Relaxed surfaces of Ca2Ni3Ga5 (Ibam)

Miller indices refer to the conventional cell with roughly a = 9.9 Å, b = 12.4 Å, c = 5.6 Å. A slab's termination, or an adsorbate's site, needn't be the most stable one. Unless it was free, the lattice is the bulk crystal's, which may come from another functional.

A (001) slab (16 Ca, 40 Ga and 24 Ni atoms), relaxed in RPBE:
80
Lattice="9.9397 0 0 0 12.5997 0 0 0 26.4087" pbc="T T F"
Ga 9.707 2.409 7.538
Ga 0.233 10.191 7.538
Ga 0 6.3 7.647
Ni 0 0 7.749
Ni 9.052 4.41 8.83
Ni 0.888 8.19 8.83
Ga 1.794 1.11 8.854
Ca 7.004 1.768 8.901
Ca 2.285 4.353 8.916
Ca 7.655 8.246 8.916
Ca 2.935 10.832 8.901
Ga 8.146 11.49 8.854
Ga 6.787 5.221 8.991
Ga 3.152 7.379 8.991
Ni 4.01 1.799 9.315
Ni 5.929 10.8 9.315
Ga 9.927 2.622 10.337
Ga 5.005 3.723 10.312
Ni 4.97 6.3 10.268
Ga 4.934 8.876 10.312
Ga 0.013 9.977 10.337
Ni 0 0 10.372
Ga 0 6.3 10.36
Ga 4.97 0 10.485
Ga 8.172 1.087 11.753
Ca 2.713 1.856 11.809
Ni 5.835 1.879 11.817
Ca 7.74 4.428 11.817
Ni 0.893 4.462 11.791
Ga 3.242 5.258 11.753
Ga 6.698 7.342 11.753
Ni 9.047 8.137 11.791
Ca 2.2 8.172 11.817
Ni 4.104 10.721 11.817
Ca 7.226 10.743 11.809
Ga 1.768 11.513 11.753
Ni 0 0 13.142
Ga 4.97 0 13.218
Ga 0.007 2.592 13.21
Ga 4.963 3.708 13.199
Ga 0 6.3 13.19
Ga 4.977 8.891 13.199
Ga 9.933 10.008 13.21
Ni 4.97 6.3 13.267
Ni 4.077 1.838 14.617
Ca 7.17 1.872 14.592
Ca 2.257 4.443 14.6
Ni 9.074 4.421 14.592
Ni 0.865 8.179 14.592
Ca 7.683 8.156 14.6
Ca 2.77 10.728 14.592
Ni 5.863 10.762 14.617
Ga 1.728 1.042 14.655
Ga 6.738 5.213 14.656
Ga 3.202 7.387 14.656
Ga 8.211 11.558 14.655
Ga 0 6.3 15.924
Ga 4.97 0 16.048
Ni 4.97 6.3 16.037
Ni 0 0 16.141
Ga 9.904 2.576 16.097
Ga 4.983 3.677 16.072
Ga 4.957 8.922 16.072
Ga 0.035 10.023 16.097
Ni 0.96 4.5 17.094
Ni 8.98 8.099 17.094
Ga 8.122 1.079 17.418
Ga 1.818 11.521 17.418
Ca 2.685 1.947 17.493
Ca 7.905 4.532 17.507
Ca 2.034 8.068 17.507
Ca 7.254 10.653 17.493
Ni 5.858 1.89 17.579
Ga 3.176 5.19 17.555
Ga 6.764 7.41 17.555
Ni 4.082 10.709 17.579
Ni 4.97 6.3 18.66
Ga 4.97 0 18.762
Ga 5.202 3.891 18.871
Ga 4.737 8.709 18.871

A (001) slab with CO added as an adsorbate (1 C, 16 Ca, 40 Ga, 24 Ni and 1 O atoms), relaxed in RPBE with the first 44 atoms held:
82
Lattice="9.9397 0 0 0 12.5997 0 0 0 26.4087" pbc="T T F"
Ga 9.707 2.409 6.288
Ga 0.233 10.191 6.288
Ga 0 6.3 6.397
Ni 0 0 6.499
Ga 1.794 1.11 7.604
Ni 9.052 4.41 7.58
Ni 0.888 8.19 7.58
Ga 8.146 11.49 7.604
Ca 7.004 1.768 7.651
Ca 2.285 4.353 7.666
Ga 6.787 5.221 7.741
Ga 3.152 7.379 7.741
Ca 7.655 8.246 7.666
Ca 2.935 10.832 7.651
Ni 4.01 1.799 8.065
Ni 5.929 10.8 8.065
Ni 4.97 6.3 9.018
Ni 0 0 9.122
Ga 9.927 2.622 9.087
Ga 5.005 3.723 9.062
Ga 0 6.3 9.11
Ga 4.934 8.876 9.062
Ga 0.013 9.977 9.087
Ga 4.97 0 9.235
Ga 8.172 1.087 10.503
Ni 0.893 4.462 10.541
Ga 3.242 5.258 10.503
Ga 6.698 7.342 10.503
Ni 9.047 8.137 10.541
Ga 1.768 11.513 10.503
Ca 2.713 1.856 10.559
Ni 5.835 1.879 10.567
Ca 7.74 4.428 10.567
Ca 2.2 8.172 10.567
Ni 4.104 10.721 10.567
Ca 7.226 10.743 10.559
Ni 0 0 11.892
Ga 4.963 3.708 11.949
Ga 0 6.3 11.94
Ga 4.977 8.891 11.949
Ga 4.97 0 11.968
Ga 0.007 2.592 11.96
Ni 4.97 6.3 12.017
Ga 9.933 10.008 11.96
Ca 7.172 1.876 13.331
Ca 7.691 8.167 13.325
Ca 2.781 10.717 13.32
Ga 1.743 1.042 13.409
Ni 4.082 1.835 13.368
Ca 2.253 4.449 13.351
Ni 9.086 4.425 13.355
Ga 6.752 5.206 13.409
Ga 3.19 7.395 13.395
Ni 0.848 8.17 13.37
Ni 5.862 10.766 13.373
Ga 8.197 11.554 13.409
Ni 4.959 6.288 14.744
Ga 9.891 6.319 14.703
Ga 4.976 0.005 14.802
Ga 9.916 2.564 14.835
Ga 4.991 3.677 14.816
Ga 4.964 8.915 14.793
Ga 0.031 10.02 14.798
Ni 0.014 12.583 14.887
Ni 0.965 4.502 15.823
Ni 9.101 8.129 16.097
Ga 1.867 11.536 16.112
Ga 8.126 1.064 16.152
Ga 6.803 7.396 16.179
Ni 5.867 1.889 16.321
Ca 2.7 1.961 16.251
Ca 7.922 4.504 16.274
Ga 3.189 5.164 16.309
Ca 2.095 8.048 16.271
Ca 7.278 10.63 16.254
Ni 4.115 10.702 16.307
Ni 5.022 6.298 17.344
Ga 4.994 12.59 17.517
Ga 5.223 3.89 17.616
Ga 4.806 8.699 17.585
C 9.49 8.449 17.778
O 9.625 8.676 18.924
